Relaxed structures: amorphous Fe57B20Nb13Co10

A learned potential made each cell by melting and quenching, and DFT then relaxed it at 0 K.

A cell of the glass, with its volume free (B19Co10Fe56Nb13), relaxed in r2SCAN:
98
Lattice="10.3444 0 0 0 10.3444 0 0 0 10.3444" pbc="T T T"
Fe 7.599 0.469 0.08
Fe 2.58 0.812 0.217
Fe 9.381 2.271 0.302
Fe 8.351 4.7 0.384
B 1.489 9.303 0.475
Nb 8.665 7.436 0.675
Fe 4.861 7.035 0.814
Fe 5.798 4.492 0.882
Co 3.337 4.928 0.905
Fe 4.226 2.631 1.004
Fe 0.554 5.727 1.087
Fe 3.565 9.2 1.153
Co 5.368 0.658 1.383
Nb 1.64 3.042 1.43
Fe 9.428 9.698 1.417
Fe 7.268 2.442 1.461
Fe 6.377 8.826 1.488
Co 6.981 6.352 1.978
Fe 0.839 8.007 2.031
Fe 1.301 0.279 2.183
Co 9.679 3.834 2.226
B 9.064 5.73 2.333
Fe 2.804 6.683 2.435
Fe 9.532 1.462 2.625
B 4.471 7.935 2.591
Fe 4.941 5.543 2.919
Fe 3.418 1.227 2.996
Fe 7.28 4.289 2.988
Co 5.452 2.656 3.133
Nb 7.497 0.181 3.32
Fe 3.299 3.914 3.335
B 6.047 7.593 3.313
Fe 2.733 9.082 3.417
Fe 5.045 9.667 3.482
Nb 8.608 7.686 3.587
Nb 0.928 5.452 3.735
Co 1.036 2.611 3.88
B 9.408 3.083 4.022
Fe 0.129 9.425 4.032
B 1.548 7.643 4.207
Fe 7.5 2.367 4.46
Fe 8.97 5.148 4.508
Fe 6.809 6.098 4.664
Fe 1.681 0.626 4.836
Nb 4.135 7.181 4.771
B 1.972 3.8 5.032
Fe 5.368 4.124 5.027
Fe 6.58 8.69 5.011
B 3.678 10.198 4.992
Fe 5.499 1.025 5.146
Fe 9.555 1.162 5.172
Co 3.535 2.367 5.216
B 8.727 9.407 5.221
Fe 10.205 7.462 5.601
B 1.93 6.74 5.691
Co 2.301 8.776 5.874
Fe 9.534 3.377 6.03
Fe 3.063 4.982 6.069
Fe 7.514 0.237 6.446
Fe 0.669 5.214 6.574
Fe 8.579 5.677 6.747
Fe 7.951 8.074 6.69
Fe 3.121 0.596 6.93
Nb 1.373 2.511 6.855
Nb 7.188 3.132 6.852
Nb 5.921 6.201 6.94
Nb 4.929 9.087 6.923
Nb 0.169 9.767 6.999
Fe 5.348 1.35 7.508
Fe 4.641 3.854 7.539
Fe 3.487 6.881 7.477
Fe 1.273 7.299 7.627
B 9.602 7.567 7.758
Fe 9.364 1.51 7.964
B 7.344 1.228 8.334
B 6.544 10.051 8.314
B 1.696 0.826 8.448
Co 9.511 3.841 8.42
Fe 2.494 9.282 8.693
Fe 8.497 9.38 8.735
Fe 8.008 6.664 8.778
Fe 3.419 2.194 8.872
Fe 6.774 4.518 8.945
Nb 2.156 4.652 8.853
Fe 10.207 5.928 9.089
B 4.269 8.053 9.149
B 7.911 2.66 9.223
Co 4.766 5.883 9.24
Fe 6.312 8.239 9.3
Fe 1.007 2.45 9.421
Fe 5.9 2.325 9.591
B 4.44 3.941 9.643
Fe 0.129 8.266 9.588
Fe 4.791 10.197 9.56
Fe 0.206 0.252 9.807
Nb 2.372 7.101 10.16
B 0.075 4.116 10.29
B 6.646 6.226 10.269

A cell of the glass, with its volume free (B21Co10Fe58Nb13), relaxed in r2SCAN:
102
Lattice="10.457 0 0 0 10.457 0 0 0 10.457" pbc="T T T"
Fe 2.558 1.012 0.027
B 1.441 3.049 0.042
Nb 3.13 5.106 0.006
Fe 7.133 8.967 0.258
B 5.687 6.126 0.521
Co 0.759 9.904 0.481
Fe 7.46 5.065 0.686
Fe 6.644 0.662 1.052
Fe 0.886 4.688 1.132
B 8.661 7.132 1.112
Fe 2.824 8.709 1.071
Fe 2.894 3.004 1.605
Fe 5.347 4.386 1.639
Fe 0.666 7.232 1.711
Nb 0.282 1.804 1.812
B 5.751 2.355 1.774
Co 4.251 6.758 1.78
Fe 5.126 9.074 1.813
Nb 9.166 9.357 1.836
B 2.122 0.115 1.885
Fe 4.191 0.813 1.952
Fe 8.021 2.731 1.953
Nb 9.236 5.045 2.362
Nb 6.788 7.177 2.429
B 6.998 9.649 2.539
Fe 2.575 5.427 2.678
B 2.53 7.524 2.752
Co 0.91 9.458 3.056
B 6.412 3.079 3.213
Fe 8.874 0.818 3.333
B 4.588 5.327 3.373
Fe 6.518 1.063 3.505
Co 2.292 1.287 3.492
Fe 9.464 7.427 3.509
Fe 3.243 9.346 3.452
Fe 4.281 3.24 3.612
Fe 1.438 3.453 3.627
Fe 6.649 4.946 3.754
Co 5.616 9.255 4.048
Fe 4.287 7.231 4.098
Fe 0.241 5.498 4.419
Fe 4.25 0.865 4.508
Fe 7.845 9.243 4.516
Nb 8.783 3.266 4.572
B 8.52 5.691 4.578
Fe 1.479 7.563 4.607
Fe 2.711 5.165 5.014
Co 10.107 9.417 5.076
Nb 0.523 1.377 5.237
Fe 6.062 2.796 5.232
Fe 6.996 7.098 5.247
Fe 4.941 5.066 5.519
B 4.203 9.355 5.519
Co 2.12 9.794 5.499
Fe 8.426 0.917 5.638
Fe 9.483 7.347 5.843
Fe 0.948 3.809 6.042
B 5.674 8.497 6.004
Nb 3.372 2.579 6.13
Fe 7.152 4.834 6.117
Nb 6.003 0.484 6.296
Fe 3.481 7.298 6.286
B 3.647 0.255 6.47
Fe 9.441 5.001 6.502
B 7.578 2.641 6.721
Fe 1.249 6.15 6.764
B 7.87 6.556 7.193
Fe 0.95 8.464 7.27
Co 9.575 2.529 7.422
Fe 9.919 10.354 7.355
B 1.248 2.405 7.451
Fe 3.479 4.854 7.498
B 5.598 4.869 7.477
Nb 7.704 8.919 7.469
Fe 1.889 0.483 7.623
B 8.072 0.839 7.625
Fe 5.685 6.862 7.583
Fe 4.491 9.079 7.68
Fe 5.613 2.912 7.817
Co 9.646 6.781 8.121
Fe 4.113 0.964 8.344
B 7.629 2.269 8.466
Nb 7.916 4.553 8.52
Fe 2.995 6.913 8.534
Nb 0.683 4.469 8.676
Fe 2.861 2.877 8.844
Fe 6.39 0.554 8.978
B 6.025 8.773 9.012
B 0.528 9.863 9
Fe 2.595 9.251 9.204
Fe 0.603 1.637 9.268
Fe 5.352 4.835 9.449
Fe 7.319 6.923 9.549
Co 1.079 7.383 9.722
Nb 8.873 0.655 9.824
Fe 9.451 8.438 9.827
Fe 4.719 7.582 10.006
Fe 4.66 10.041 10.218
Fe 6.958 2.81 10.313
Fe 9.674 5.887 10.302
Fe 4.698 2.378 10.353
Fe 9.494 3.289 10.442

A cell of the glass, with its volume free (B19Co10Fe56Nb13), relaxed in r2SCAN:
98
Lattice="10.3633 0 0 0 10.3633 0 0 0 10.3633" pbc="T T T"
Fe 9.801 8.641 0.166
Fe 4.822 2.29 0.287
Co 5.849 6.388 0.35
B 6.576 4.284 0.515
Fe 1.226 6.111 0.454
Nb 7.662 0.581 0.799
Fe 9.235 6.298 0.805
Nb 8.802 3.565 0.984
Fe 3.476 6.103 1.101
Fe 1.765 9.094 1.142
Fe 4.139 8.311 1.161
Co 4.823 4.368 1.435
Nb 0.352 1.243 1.464
Fe 2.344 3.659 1.525
Fe 2.959 0.95 1.595
Nb 7.382 7.876 1.579
Fe 5.211 0.166 1.715
Fe 6.602 2.719 2.075
Fe 7.217 5.26 2.27
B 1.928 5.792 2.398
Fe 0.364 7.45 2.371
Fe 0.157 4.779 2.535
B 8.626 1.797 2.624
B 3.427 9.511 2.687
B 6.929 9.727 2.674
Fe 5.164 6.433 2.808
Co 4.325 2.549 2.915
Nb 9.242 9.679 2.937
B 10.044 2.881 2.977
Co 2.703 7.597 3.127
B 5.628 4.233 3.302
Fe 1.535 9.956 3.331
Fe 5.247 8.795 3.438
Fe 1.785 2.25 3.525
B 6.85 6.963 3.735
Co 8.299 3.584 3.805
Fe 3.889 0.668 4.047
Nb 3.419 4.838 4
Nb 6.803 1.036 4.063
Nb 8.972 6.316 4.159
Fe 9.883 1.352 4.253
Fe 1.167 6 4.312
B 4.023 7.038 4.427
Fe 7.479 8.777 4.449
Fe 6.617 5.116 4.947
Fe 0.218 3.747 5.01
Fe 5.232 3.123 5.125
Fe 3.514 8.959 5.138
Nb 0.58 8.339 5.273
Fe 1.798 0.419 5.439
Co 5.656 7.293 5.375
B 5.692 9.385 5.433
Fe 2.865 2.671 5.656
B 8.618 4.525 5.729
Fe 9.124 10.068 5.712
Fe 8.187 2.374 5.867
B 1.998 4.79 5.927
Fe 2.768 6.809 6.049
Co 0.219 1.832 6.44
B 6.143 1.926 6.431
Fe 0.177 5.751 6.432
Fe 4.391 0.501 6.478
Fe 6.931 0.128 6.689
Fe 4.012 4.81 6.846
Fe 7.665 8.279 6.791
B 0.506 10.178 7.012
Fe 8.261 6.062 7.139
Fe 6.649 3.978 7.157
Fe 2.339 9.1 7.337
Co 5.901 6.24 7.359
B 1.192 7.339 7.403
Fe 5.284 8.734 7.507
Fe 2.232 1.114 7.63
Fe 1.722 3.49 7.595
B 7.293 2.007 7.747
Fe 9.011 0.669 7.895
Nb 9.202 3.622 7.932
Fe 9.91 8.499 7.853
Nb 4.452 2.54 8.005
Co 1.993 5.666 8.122
B 0.533 2.071 8.494
Fe 10.159 6.229 8.836
Fe 6.084 0.643 8.898
Nb 3.996 6.998 8.939
B 6.699 7.346 8.887
Fe 7.783 9.248 9.027
Fe 5.366 4.647 9.201
B 8.478 7.337 9.168
Fe 0.777 10.299 9.231
Fe 7.709 5.354 9.416
Fe 1.684 7.979 9.362
Co 7.049 2.797 9.547
Nb 3.627 10.144 9.494
Fe 3.108 4.331 9.664
Fe 2.2 2.032 9.846
Fe 9.523 1.713 9.859
Fe 0.628 3.94 9.911
Fe 5.761 8.842 10.018

A cell of the glass, with its volume free (B21Co10Fe58Nb13), relaxed in r2SCAN:
102
Lattice="10.458 0 0 0 10.458 0 0 0 10.458" pbc="T T T"
B 4.433 1.647 0.049
Nb 7.576 2.027 0.005
Fe 3.713 9.853 0.052
Fe 6.978 7.331 0.177
Fe 7.132 4.827 0.273
Fe 9.852 8.283 0.288
Fe 3.3 3.559 0.492
Fe 4.727 5.73 0.76
Fe 5.662 0.271 1.178
Fe 1.661 9.845 1.164
Nb 9.196 6.056 1.574
Fe 2.986 7.528 1.596
B 7.952 0.209 1.661
Nb 1.122 2.114 1.725
Nb 5.477 3.201 1.664
Fe 1.699 5.112 1.722
Fe 5.454 8.382 1.797
Fe 3.541 1.161 1.934
Co 9.112 1.824 2.059
B 3.698 9.531 2.134
Fe 8.128 8.431 2.192
Fe 7.96 3.807 2.336
Fe 6.536 5.944 2.333
Co 0.699 7.53 2.309
Fe 10.073 10.025 2.321
B 3.09 3.077 2.607
B 4.563 6.71 2.673
B 6.697 9.925 2.784
Co 6.771 1.576 2.853
Fe 10.23 4.012 2.851
Fe 4.093 4.798 2.995
Fe 4.85 0.025 3.744
Nb 1.894 9.628 3.654
Fe 8.358 0.064 3.923
Fe 4.074 8.264 3.917
Fe 0.02 1.713 4.005
B 8.296 2.272 4.042
Fe 8.277 6.133 3.975
Fe 2.65 6.418 4.001
Co 2.365 1.632 4.145
Co 9.579 8.124 4.127
Fe 4.48 2.477 4.201
Fe 1.909 3.921 4.16
Nb 6.557 4.034 4.472
Fe 5.566 6.356 4.459
B 1.036 7.551 4.556
B 10.24 10.162 4.556
Fe 0.171 5.722 4.672
Nb 6.73 8.565 4.699
Co 9.177 3.935 4.888
Fe 6.498 1.33 5.197
Fe 4.132 4.636 5.331
B 0.619 8.927 5.517
B 4.359 9.186 5.665
Fe 3.673 0.68 5.91
Fe 9.173 1.32 5.931
B 7.599 10.309 5.935
Fe 1.152 0.423 6.021
Fe 2.451 8.161 5.98
Fe 0.462 3.092 6.184
Co 1.983 5.26 6.289
Co 9.296 9.389 6.251
Fe 2.799 2.811 6.38
Fe 7.797 3.119 6.519
Nb 7.751 6.428 6.522
Co 0.091 7.236 6.569
Fe 5.352 2.711 6.749
B 5.973 4.864 6.725
Nb 4.62 7.005 6.663
Fe 5.742 10.1 6.828
B 7.465 8.878 6.917
Fe 3.976 4.553 7.605
Nb 10.005 4.991 7.626
B 9.943 0.308 7.708
Fe 0.802 9.115 7.918
Fe 7.868 0.393 7.976
Nb 3.439 9.45 7.963
Fe 1.332 1.287 8.118
Fe 2.127 6.625 8.177
B 6.808 2.194 8.277
Fe 9.426 2.418 8.295
Fe 3.791 1.812 8.416
Fe 6.308 8.306 8.43
Fe 7.58 4.14 8.544
Fe 8.883 8.676 8.532
B 0.067 7.276 8.707
Fe 5.902 5.841 8.79
Nb 1.702 3.879 8.98
Fe 5.685 0.534 9.128
Fe 8.622 6.302 9.322
Fe 5.281 3.445 9.442
B 3.828 5.205 9.443
B 1.755 10.132 9.511
Fe 4.229 7.487 9.642
Fe 1.746 8.099 10.013
Nb 10.007 0.447 10.12
Fe 2.327 1.458 10.232
Fe 0.532 5.952 10.197
B 5.565 9.075 10.16
B 2.642 6.005 10.401
Co 7.504 9.672 10.363
Fe 9.611 3.835 10.452
